Relaxed structures: I4/mmm In(110) on P-6m2 InSe(0001)

6 cells of In(110) on 5 of InSe(0001), with [1-1-1] along [1-100]; the film is strained by +5.0% and +0.9% in the plane and −4.6% along its normal. The learned potential PET-MAD placed the film on the substrate, for up to three pairs of terminations. DFT then relaxed up to 6 Å on each side of the interface, with the rest of the substrate held and the rest of the film rigid, and the same atoms of each slab alone.

The strained slab of I4/mmm In(110) alone (In30), relaxed in r2SCAN+rVV10:
30
Lattice="0 6.9732 0 -10.0649 -3.4866 0 0 0 22.4" pbc="T T F"
In -7.346 -0.919 6.655
In -3.991 -0.919 6.655
In -7.346 2.568 6.655
In -3.991 2.568 6.655
In -0.636 2.568 6.655
In -0.636 6.054 6.655
In -9.023 -2.662 8.929
In -9.023 0.825 8.929
In -5.668 0.825 8.929
In -2.313 0.825 8.929
In -5.668 4.311 8.929
In -2.313 4.311 8.929
In -7.345 -0.92 11.203
In -3.99 -0.92 11.203
In -7.345 2.567 11.203
In -3.99 2.567 11.203
In -0.635 2.567 11.203
In -0.635 6.053 11.203
In -9.021 -2.669 13.431
In -9.021 0.818 13.431
In -5.666 0.818 13.431
In -2.311 0.818 13.431
In -5.666 4.304 13.431
In -2.311 4.304 13.431
In -7.343 -0.921 15.659
In -3.988 -0.921 15.659
In -7.343 2.565 15.659
In -3.988 2.565 15.659
In -0.633 2.565 15.659
In -0.633 6.052 15.659
